Relaxed point defects in Rb2Cu2HfTe4 (P42/mcm)

Each is one defect in a periodic cell, named by the atoms that it adds and removes. Nearby atoms may have rearranged, and its site needn't be the most stable one. Unless it was free, the lattice is the bulk crystal's, which may come from another functional.

One interstitial H atom (Cu16HHf8Rb16Te32, charge +1), loosely relaxed in r2SCAN:
73
Lattice="12.4038 0 0 0 12.4038 0 0 0 15.0168" pbc="T T T"
Te 7.775 1.594 2.223
Te 4.576 4.603 2.218
Te 10.8 4.625 2.238
Te 1.572 7.8 2.21
Te 7.779 7.781 2.245
Te 4.569 10.829 2.23
Te 10.84 10.842 2.202
Te 1.651 1.61 2.276
H 1.485 2.998 3.466
Hf 6.186 0.003 3.737
Cu 9.285 0.002 3.71
Cu 6.17 3.098 3.73
Cu 3.083 6.215 3.713
Hf 6.175 6.189 3.747
Hf 12.381 6.244 3.73
Cu 6.166 9.301 3.727
Cu 12.396 9.306 3.723
Cu 12.31 3.182 3.843
Cu 9.278 6.195 3.773
Cu 3.095 12.375 3.796
Hf 12.385 12.367 3.785
Te 7.786 10.81 5.232
Te 4.597 1.586 5.273
Te 10.806 1.569 5.268
Te 1.586 4.643 5.275
Te 7.76 4.597 5.264
Te 4.583 7.783 5.253
Te 10.801 7.812 5.253
Te 1.566 10.791 5.282
Rb 7.715 1.527 7.534
Rb 4.683 4.652 7.545
Rb 10.829 4.661 7.539
Rb 7.721 7.732 7.501
Rb 4.675 10.849 7.518
Rb 1.543 1.508 7.575
Rb 1.541 7.752 7.577
Rb 10.845 10.844 7.567
Te 10.826 1.579 9.749
Te 1.573 4.59 9.732
Te 7.797 4.598 9.74
Te 4.619 7.777 9.73
Te 10.808 7.777 9.74
Te 7.789 10.796 9.732
Te 4.602 1.565 9.754
Te 1.6 10.809 9.762
Cu 6.2 3.088 11.245
Cu 3.1 6.179 11.226
Hf 6.203 6.19 11.245
Hf 12.394 6.183 11.246
Cu 6.203 9.288 11.247
Hf 6.205 12.385 11.25
Cu 9.302 12.387 11.239
Cu 0 3.088 11.281
Cu 9.298 6.189 11.256
Cu 12.399 9.29 11.251
Cu 3.105 12.389 11.293
Hf 12.402 12.391 11.267
Te 7.8 1.581 12.746
Te 4.605 4.596 12.747
Te 1.596 7.77 12.738
Te 1.583 1.57 12.801
Te 10.802 4.601 12.769
Te 7.79 7.782 12.758
Te 4.628 10.791 12.771
Te 10.799 10.793 12.757
Rb 4.715 1.532 14.938
Rb 1.539 4.692 14.925
Rb 1.553 10.785 14.9
Rb 10.823 1.541 14.956
Rb 7.713 4.661 14.982
Rb 4.672 7.719 14.985
Rb 10.842 7.726 14.966
Rb 7.725 10.849 14.996

One interstitial H atom (Cu16HHf8Rb16Te32, charge -1), loosely relaxed in r2SCAN:
73
Lattice="12.4038 0 0 0 12.4038 0 0 0 15.0168" pbc="T T T"
Rb 10.875 1.515 0.007
Rb 1.535 4.648 0.038
Rb 7.782 4.652 0.047
Rb 4.663 7.737 0.003
Rb 1.483 10.85 0.012
Rb 7.78 10.866 0.039
Rb 10.878 7.754 0.089
Te 1.64 1.485 1.969
Te 7.766 1.58 2.217
Te 4.616 4.647 2.213
Te 1.576 7.823 2.227
Te 7.833 7.772 2.236
Te 4.625 10.784 2.177
Te 10.85 10.942 2.26
Te 10.895 4.502 2.389
Cu 3.094 12.397 3.611
Cu 6.182 3.1 3.715
Hf 6.208 6.214 3.741
Cu 3.144 6.288 3.709
Cu 6.199 9.296 3.711
Cu 12.396 9.397 3.725
Hf 6.175 12.388 3.724
Hf 0.047 6.216 3.793
Cu 9.347 6.175 3.773
Cu 9.265 12.388 3.789
Hf 0.017 0.264 3.908
Cu 0.37 3.112 3.937
H 0.915 1.766 4.778
Te 4.57 1.592 5.198
Te 1.591 10.87 5.243
Te 7.761 4.611 5.262
Te 4.637 7.819 5.257
Te 10.831 7.817 5.265
Te 7.717 10.782 5.254
Te 1.722 4.78 5.358
Te 10.511 1.484 5.476
Rb 10.86 4.638 7.438
Rb 7.614 1.528 7.525
Rb 1.468 1.569 7.458
Rb 4.701 4.656 7.517
Rb 7.749 7.738 7.476
Rb 1.532 7.821 7.507
Rb 10.838 10.849 7.49
Rb 4.624 10.892 7.467
Te 4.601 1.59 9.736
Te 1.576 4.624 9.738
Te 4.62 7.784 9.737
Te 10.802 7.767 9.747
Te 1.567 10.82 9.722
Te 7.769 10.81 9.738
Te 10.792 1.603 9.758
Te 7.8 4.622 9.754
Hf 12.386 0.002 11.244
Cu 6.2 3.099 11.249
Cu 12.399 9.296 11.243
Cu 3.092 12.393 11.231
Cu 9.294 12.396 11.25
Cu 12.397 3.103 11.257
Cu 3.101 6.199 11.257
Hf 6.206 6.206 11.265
Cu 9.304 6.197 11.296
Hf 12.397 6.198 11.267
Cu 6.198 9.299 11.267
Hf 6.186 12.399 11.253
Te 1.591 1.585 12.728
Te 7.783 1.582 12.761
Te 4.619 4.611 12.771
Te 10.823 4.615 12.805
Te 1.588 7.791 12.768
Te 7.788 7.793 12.79
Te 4.594 10.807 12.758
Te 10.804 10.798 12.753
Rb 4.672 1.527 15.004

One interstitial H atom (Cu16HHf8Rb16Te32, atomic moments summing to 0.7 μB), loosely relaxed in r2SCAN:
73
Lattice="12.4038 0 0 0 12.4038 0 0 0 15.0168" pbc="T T T"
Rb 10.852 1.513 0.001
Rb 4.653 7.696 0.012
Rb 7.741 10.842 0.005
Te 1.672 1.463 2.171
Te 7.772 1.584 2.24
Te 10.561 4.646 2.164
Te 10.827 10.762 2.23
Te 4.574 4.587 2.303
Te 1.613 7.719 2.25
Te 7.766 7.78 2.265
Te 4.629 10.774 2.257
H 0.863 4.42 2.824
Cu 0.13 3.163 3.513
Cu 9.338 0.01 3.708
Hf 0.017 6.034 3.66
Cu 0 9.207 3.74
Hf 0.039 12.349 3.709
Cu 6.191 3.084 3.786
Hf 6.188 6.182 3.786
Cu 9.259 6.206 3.793
Cu 6.217 9.293 3.79
Cu 3.124 12.326 3.791
Hf 6.215 12.38 3.763
Cu 3.101 6.181 3.868
Te 10.906 1.662 5.121
Te 4.618 1.543 5.288
Te 7.77 4.594 5.314
Te 10.87 7.687 5.264
Te 4.632 7.79 5.319
Te 1.571 10.755 5.267
Te 7.843 10.819 5.266
Te 1.594 4.651 5.456
Rb 1.544 1.506 7.512
Rb 7.753 1.516 7.504
Rb 4.67 4.644 7.54
Rb 10.85 4.653 7.536
Rb 1.522 7.736 7.525
Rb 7.757 7.718 7.503
Rb 4.669 10.839 7.514
Rb 10.877 10.831 7.474
Te 10.82 1.558 9.723
Te 1.588 10.794 9.749
Te 7.784 10.788 9.74
Te 4.618 1.564 9.759
Te 1.59 4.601 9.757
Te 7.784 4.597 9.763
Te 4.611 7.771 9.76
Te 10.81 7.773 9.763
Cu 9.302 12.377 11.241
Cu 0 3.079 11.252
Cu 6.203 3.079 11.281
Cu 3.098 6.185 11.279
Hf 6.193 6.181 11.271
Cu 9.3 6.181 11.281
Hf 12.396 6.176 11.266
Cu 0.002 9.283 11.273
Cu 6.204 9.281 11.273
Cu 3.101 12.378 11.27
Hf 6.201 12.374 11.262
Hf 12.397 12.379 11.253
Te 1.576 1.557 12.769
Te 7.798 1.554 12.769
Te 4.601 4.587 12.78
Te 10.81 4.576 12.768
Te 1.576 7.758 12.787
Te 7.779 7.765 12.789
Te 4.612 10.787 12.78
Te 10.804 10.794 12.765
Rb 4.688 1.512 14.997
Rb 1.499 4.623 15.013
Rb 7.657 4.641 14.983
Rb 10.852 7.716 15.006
Rb 1.538 10.797 14.988
